Computed properties of CaMn2O8 (P-3m1)

CaMn2O8 was derived from MgMn2O8 (P-3m1; itself a constructed crystal) by replacing Mg by Ca.

Method
Structure relaxed by r2SCAN+D3(BJ) in our DFT code. Also run on that structure: the hybrid HSE06+D3(BJ) (our DFT code). Relaxed separately: rVV10 (VASP).

Computing times, on virtual CPUs of a shared Intel Xeon server
Method | k-points | One run
r2SCAN+D3(BJ) (our DFT code) | 5×5×5 | 49 s on 1 CPU
r2SCAN+D3(BJ) (GPAW) | 5×5×5 | not given
rVV10 (VASP) | 5×5×5 | not given
LAK (VASP) | 5×5×5 | not given
HLE17 (VASP) | 5×5×5 | not given
DD-RSH-CAM (our DFT code) | 3×3×3 | 2.2 min on 1 CPU
HSE06+D3(BJ) (our DFT code) | 3×3×3 | 69 s on 1 CPU
One run is the wall time to compute the 11-atom cell from scratch, at fixed geometry with those k-points, plus any analysis of its bands, orbitals and charges, which differs between methods. One run of DD-RSH-CAM (our DFT code) leaves out the run for its permittivity. Semilocal runs correct the energies, forces and stresses of HSE06+D3(BJ) (our DFT code) for a coarse k-mesh, and a single run's time leaves them out.

The properties listed below are for a state with no moment on Mn. The formation energy's elemental references include antiferromagnetic fcc Mn. The HSE06+D3(BJ) k-mesh is coarse, which can put its gap about 0.05 eV off.

Properties
Band gap (eV): r2SCAN+D3(BJ) gives 1.87, HSE06+D3(BJ) gives 2.84, rVV10 gives 1.42
Formation energy (eV/atom): r2SCAN+D3(BJ) gives −1.648, rVV10 gives −1.754
Volume per atom (Å³): r2SCAN+D3(BJ) gives 14.25, rVV10 gives 14.46
Harmonic-mean electron mass (m_e): r2SCAN+D3(BJ) gives 1.790, HSE06+D3(BJ) gives 1.683

In r2SCAN+D3(BJ) the gap is indirect; the valence edge is mainly O p; the conduction edge is mainly Mn d and O p. The hybrid DD-RSH-CAM in our DFT code disagrees on the band gap, giving 4.55 eV. HLE17 in the program VASP disagrees on the harmonic-mean electron mass, giving 2.265 m_e.

Stability
At 0 K, the machine-learned potential PET-OMat-S+D3(BJ) finds almost no stiffness against one strain.

Structure
The crystal is trigonal (P-3m1). Its primitive cell in POSCAR format:
CaMn2O8
1.0
6.0208 0 0
-3.0104 5.2142 0
0 0 4.9928
O Ca Mn
8 1 2
Direct
0.3333 0.6667 0.6683
0.6667 0.3333 0.3317
0.1881 0.8119 0.2506
0.8119 0.1881 0.7494
0.1881 0.3762 0.2506
0.8119 0.6238 0.7494
0.6238 0.8119 0.2506
0.3762 0.1881 0.7494
0 0 0
0.3333 0.6667 0.3538
0.6667 0.3333 0.6462